Relaxed structures: Fd-3m MgAl2O4(100) on Pm-3m RbMnF3(100)

1 cell of MgAl2O4(100) on 1 of RbMnF3(100), with [01-1] along [011]; the film is strained by +4.2% and +4.2% in the plane and −4.8% along its normal. The learned potential PET-MAD placed the film on the substrate, for up to three pairs of terminations. DFT then relaxed up to 6 Å on each side of the interface, with the rest of the substrate held and the rest of the film rigid, and the same atoms of each slab alone.

The interface (18 Al, 30 F, 9 Mg, 10 Mn, 36 O and 10 Rb atoms), relaxed in r2SCAN+rVV10:
113
Lattice="5.9398 0 0 0 5.9398 0 0 0 51.2" pbc="T T F"
F 5.937 0.001 6.695
F 2.97 2.969 6.696
Rb 2.974 0.003 6.75
Rb -0.001 2.969 6.751
F 1.486 1.484 8.676
F 4.454 1.485 8.677
Mn 2.968 2.968 8.656
F 1.483 4.454 8.675
F 4.457 4.453 8.677
Mn 5.939 5.938 8.657
Rb 2.969 0.001 10.697
F 2.97 2.97 10.675
Rb 5.939 2.97 10.699
F 0 5.939 10.674
Mn 0 0 12.678
F 1.485 1.485 12.678
F 4.455 1.485 12.678
Mn 2.97 2.97 12.678
F 1.485 4.455 12.678
F 4.455 4.455 12.678
F 0 0 14.778
Rb 2.97 0 14.778
Rb 0 2.97 14.778
F 2.97 2.97 14.778
Mn 0 0 16.878
F 1.485 1.485 16.878
F 4.455 1.485 16.878
Mn 2.97 2.97 16.878
F 1.485 4.455 16.878
F 4.455 4.455 16.878
F 0 0 18.978
Rb 2.97 0 18.978
Rb 0 2.97 18.978
F 2.97 2.97 18.978
F 4.452 1.492 21.047
F 4.459 4.461 21.005
F 1.485 1.486 21.12
Mn 2.983 2.981 21.121
F 1.492 4.449 21.093
Mn 5.938 5.936 21.067
Rb 2.983 0.026 23.116
Rb 5.923 2.957 23.092
F 5.785 5.856 23.168
F 3.166 3.063 23.257
F 1.451 1.535 24.838
F 1.501 4.429 24.95
Mn 0.171 0.022 25.197
F 4.294 1.305 25.325
Mn 2.785 2.946 25.433
O 5.801 0.228 27.07
Al 4.278 1.085 27.299
O 3.258 2.569 27.275
F 3.022 5.792 27.286
Mg 1.339 5.822 28.251
O 4.597 1.476 29.087
Al 3.082 2.895 29.092
O 1.504 1.566 29.248
O 1.521 4.092 29.207
O 4.597 3.976 29.259
Al 0.033 2.807 29.39
Mg 4.568 5.708 30.14
O 2.856 2.812 31.031
Al 1.615 1.332 31.12
Al 1.606 4.3 31.124
O 0.325 2.8 31.175
O 0.322 5.777 31.163
O 2.878 5.783 31.152
Mg 4.525 2.821 32.084
O 1.598 1.127 32.992
O 1.607 4.506 32.993
Al 0.118 5.786 33.039
Al 3.087 5.787 33.04
O 4.568 1.127 33.087
O 4.577 4.506 33.087
Mg 1.602 2.816 33.998
O 3.291 5.783 34.912
O 5.853 5.791 34.911
Al 4.571 1.331 34.959
O 3.291 2.812 35.005
O 5.853 2.82 35.005
Al 4.573 4.301 34.958
Mg 1.601 5.786 35.919
O 4.577 1.536 36.831
O 4.568 4.097 36.83
O 1.607 1.536 36.924
Al 0.117 2.817 36.877
Al 3.088 2.817 36.877
O 1.598 4.097 36.924
Mg 4.572 5.786 37.836
O 0.322 2.813 38.75
O 2.883 2.821 38.749
Al 1.603 1.331 38.796
Al 1.601 4.301 38.796
O 0.321 5.782 38.842
O 2.883 5.79 38.843
Mg 4.569 2.875 39.743
O 1.59 1.129 40.654
O 4.659 1.147 40.666
O 1.599 4.5 40.684
Al 0.147 5.765 40.743
Al 3.094 5.807 40.697
O 4.571 4.536 40.813
Mg 1.444 2.797 41.68
O 3.341 0.008 42.503
Al 4.638 1.408 42.456
O 3.223 2.683 42.625
O 5.873 5.845 42.723
O 5.691 2.894 42.765
Al 4.498 4.394 42.756
Mg 1.96 5.875 43.902
Al 2.785 2.823 44.351
O 3.343 4.423 44.462
O 2.062 1.48 44.976

The strained slab of Fd-3m MgAl2O4(100) alone (18 Al, 9 Mg and 36 O atoms), relaxed in r2SCAN+rVV10:
63
Lattice="5.9398 0 0 0 5.9398 0 0 0 32" pbc="T T F"
O 5.902 0.352 6.925
O 2.97 1.653 7.46
Al 4.563 1.074 7.555
Mg 1.513 0.239 7.984
O 4.495 3.938 9.147
Al 2.986 2.757 9.159
O 1.539 4.127 9.201
O 4.702 1.473 9.289
O 1.437 1.589 9.413
Al 0.04 2.887 9.463
Mg 4.59 5.634 10.228
O 2.848 2.824 11.102
Al 1.58 1.343 11.219
O 0.301 2.908 11.25
Al 1.621 4.34 11.175
O 2.888 5.793 11.232
O 0.317 5.784 11.263
Mg 4.511 2.823 12.175
O 1.597 1.136 13.076
O 1.606 4.515 13.078
Al 0.117 5.796 13.123
Al 3.086 5.796 13.124
O 4.567 1.136 13.171
O 4.576 4.515 13.171
Mg 1.601 2.826 14.083
Al 4.57 1.34 15.043
Al 4.571 4.311 15.043
O 3.29 5.792 14.996
O 5.852 5.8 14.995
O 3.29 2.822 15.089
O 5.851 2.83 15.089
Mg 1.6 5.796 16.003
O 4.576 1.546 16.915
O 4.567 4.106 16.914
O 1.606 1.545 17.008
Al 0.116 2.826 16.962
Al 3.087 2.826 16.961
O 1.597 4.106 17.008
Mg 4.571 5.796 17.92
O 0.32 2.822 18.834
O 2.882 2.83 18.833
Al 1.601 1.341 18.88
Al 1.6 4.31 18.88
O 0.32 5.792 18.926
O 2.881 5.8 18.927
Mg 4.568 2.884 19.828
O 1.589 1.138 20.738
O 4.658 1.156 20.75
O 1.598 4.509 20.768
Al 0.145 5.774 20.827
Al 3.093 5.817 20.781
O 4.57 4.546 20.897
Mg 1.443 2.807 21.764
Al 4.637 1.418 22.54
O 3.34 0.018 22.587
O 3.222 2.693 22.709
O 5.69 2.904 22.849
Al 4.497 4.403 22.84
O 5.872 5.854 22.807
Mg 1.959 5.885 23.986
Al 2.784 2.833 24.436
O 3.342 4.433 24.546
O 2.061 1.489 25.06
